Relaxed surfaces of PdSb2 (Pa-3)

Miller indices refer to the conventional cell with roughly a = 6.5 Å. A slab's termination, or an adsorbate's site, needn't be the most stable one. Unless it was free, the lattice is the bulk crystal's, which may come from another functional.

A (100) slab (8 Pd and 16 Sb atoms), relaxed in r2SCAN:
24
Lattice="6.5251 0 0 0 6.5251 0 0 0 25.711" pbc="T T F"
Sb 2.289 1.208 7.402
Sb 0.973 4.47 7.402
Pd 0.01 0.209 8.272
Pd 3.253 3.472 8.272
Sb 5.709 2.649 8.713
Sb 4.078 5.912 8.713
Sb 2.385 2.125 10.439
Sb 0.877 5.387 10.439
Pd 6.495 3.026 11.261
Pd 3.292 6.288 11.261
Sb 5.727 0.566 12
Sb 4.06 3.828 12
Sb 2.465 0.566 13.712
Sb 0.798 3.828 13.712
Pd 3.233 3.026 14.45
Pd 0.03 6.288 14.45
Sb 5.648 2.125 15.272
Sb 4.14 5.387 15.272
Sb 2.447 2.649 16.998
Sb 0.816 5.912 16.998
Pd 3.273 0.209 17.439
Pd 6.515 3.472 17.439
Sb 5.552 1.208 18.309
Sb 4.236 4.47 18.309

A (210) slab (16 Pd and 32 Sb atoms), relaxed in r2SCAN with the first 22 atoms held:
48
Lattice="6.5251 0 0 0 14.5907 0 0 0 25.9525" pbc="T T F"
Sb 5.703 3.275 11.15
Sb 4.084 10.57 11.15
Sb 4.084 6.928 11.161
Sb 5.703 14.223 11.161
Pd 3.263 4.377 11.517
Pd 0 11.673 11.517
Sb 2.441 1.827 11.874
Sb 0.822 5.48 11.885
Sb 0.822 9.122 11.874
Sb 2.441 12.775 11.885
Pd 0 1.459 12.976
Pd 3.263 8.754 12.976
Sb 4.084 1.092 14.079
Sb 4.084 4.734 14.068
Sb 5.703 8.387 14.079
Sb 5.703 12.029 14.068
Pd 0 5.836 14.435
Pd 3.263 13.132 14.435
Sb 0.822 3.286 14.792
Sb 2.441 6.939 14.803
Sb 2.441 10.581 14.792
Sb 0.822 14.234 14.803
Sb 3.446 12.834 7.996
Sb 1.555 0.554 8.126
Sb 5.922 5.358 8.266
Sb 5.33 9.103 8.426
Sb 4.951 1.651 8.494
Pd 5.896 13.756 8.637
Pd 2.994 10.308 8.748
Sb 3.078 4.572 8.846
Pd 0.669 3.144 8.926
Sb 2.33 7.506 8.946
Sb 0.529 11.365 8.91
Pd 3.336 0.004 10.124
Pd 6.468 7.286 10.076
Pd 0.074 10.209 15.829
Pd 3.205 2.927 15.876
Sb 5.593 2.707 17.007
Pd 3.931 7.069 17.026
Sb 3.791 13.439 17.043
Sb 6.34 5.641 17.106
Pd 6.257 14.496 17.205
Pd 2.634 11.048 17.316
Sb 2.067 1.11 17.527
Sb 1.689 8.562 17.458
Sb 2.66 4.856 17.686
Sb 4.817 9.66 17.827
Sb 0.183 11.97 17.957

A (111) slab (24 Pd and 48 Sb atoms), relaxed in r2SCAN with the first 30 atoms held:
72
Lattice="9.2279 0 0 0 15.9833 0 0 0 25.5819" pbc="T T F"
Sb 1.162 3.335 10.907
Sb 6.921 5.318 10.907
Sb 1.145 7.331 10.907
Sb 5.776 11.326 10.907
Sb 2.307 13.31 10.907
Sb 5.759 15.322 10.907
Sb 2.307 0.01 11.856
Sb 8.066 1.993 11.856
Sb 3.469 5.989 11.856
Sb 6.921 8.001 11.856
Sb 3.452 9.985 11.856
Sb 8.083 13.98 11.856
Sb 4.614 2.664 12.805
Sb 0 10.656 12.805
Pd 0 0 13.265
Pd 4.614 0 13.265
Pd 2.307 3.996 13.265
Pd 6.921 3.996 13.265
Pd 0 7.992 13.265
Pd 4.614 7.992 13.265
Pd 2.307 11.987 13.265
Pd 6.921 11.987 13.265
Sb 0 5.328 13.726
Sb 4.614 13.319 13.726
Sb 1.145 2.003 14.675
Sb 5.776 5.999 14.675
Sb 2.307 7.982 14.675
Sb 5.759 9.994 14.675
Sb 1.162 13.99 14.675
Sb 6.921 15.973 14.675
Sb 1.174 14.064 7.041
Sb 1.425 2.329 7.203
Sb 6.436 15.941 7.227
Sb 8.074 3.347 8.041
Sb 6.905 13.221 8.083
Sb 3.627 15.401 8.159
Sb 2.279 4.917 8.349
Sb 6.959 6.798 8.312
Sb 2.596 11.789 8.408
Sb 4.355 8.093 8.775
Sb 0.088 0.024 8.96
Pd 6.954 1.306 9.491
Pd 9.184 5.32 9.543
Pd 4.653 5.445 9.489
Pd 0.044 13.249 9.478
Pd 4.614 13.308 9.541
Pd 2.402 1.369 9.55
Pd 6.716 9.191 9.562
Pd 2.185 9.405 9.621
Sb 4.712 2.728 9.885
Sb 9.011 10.539 9.887
Sb 3.497 4.57 15.525
Sb 2.331 10.665 15.497
Sb 3.446 0.598 15.647
Sb 6.882 2.698 15.608
Sb 8.139 8.783 15.693
Sb 8.052 12.67 15.661
Sb 9.111 5.35 16.654
Sb 4.753 13.364 16.675
Pd 2.376 6.483 16.885
Pd 6.843 6.835 16.875
Pd 4.486 10.645 16.913
Pd 0.178 10.785 16.891
Pd 2.349 14.554 16.942
Pd 4.56 2.622 16.955
Pd 9.149 2.583 16.997
Pd 7.08 14.799 17.001
Sb 4.536 8.008 17.47
Sb 0.2 15.974 17.75
Sb 2.169 3.763 18.012
Sb 2.351 12.101 18.093
Sb 6.806 1.204 18.196

A (211) slab (16 Pd and 32 Sb atoms), relaxed in r2SCAN with the first 18 atoms held:
48
Lattice="9.2279 0 0 0 11.3019 0 0 0 24.9355" pbc="T T F"
Sb 2.307 0.46 11.136
Sb 2.307 3.307 11.136
Sb 4.614 6.125 11.126
Pd 2.307 7.535 11.136
Pd 6.921 7.535 11.136
Sb 0 8.944 11.146
Sb 5.759 2.358 11.807
Sb 8.066 5.177 11.797
Pd 0 0 12.468
Pd 4.614 0 12.468
Sb 1.162 6.125 13.139
Sb 3.469 8.944 13.129
Sb 0 2.358 13.79
Pd 2.307 3.767 13.8
Pd 6.921 3.767 13.8
Sb 4.614 5.177 13.81
Sb 6.921 7.995 13.8
Sb 6.921 10.841 13.8
Sb 9.201 10.873 7.421
Sb 3.35 4.395 7.599
Sb 1.165 2.439 7.829
Sb 7.425 8.364 8.445
Sb 4.655 1.414 8.467
Pd 2.351 0.068 8.574
Pd 0.841 8.705 8.706
Pd 6.904 11.217 8.668
Sb 3.471 8.849 8.819
Sb 6.911 5.138 9.099
Sb 1.397 6.015 9.087
Pd 9.22 3.795 9.813
Pd 4.637 3.756 9.853
Sb 8.109 1.421 10.415
Sb 5.565 9.845 10.457
Sb 1.109 9.898 14.45
Sb 3.6 1.48 14.48
Pd 4.629 7.547 15.09
Pd 9.219 7.532 15.099
Sb 8.19 5.161 15.815
Sb 5.969 2.334 15.886
Pd 2.529 11.159 16.232
Pd 5.588 4.987 16.277
Sb 0.26 1.153 16.407
Sb 2.881 4.448 16.379
Pd 7.098 11.203 16.367
Sb 2.283 7.234 16.503
Sb 4.826 9.785 16.648
Sb 8.151 8.88 17.162
Sb 5.801 7.248 17.669
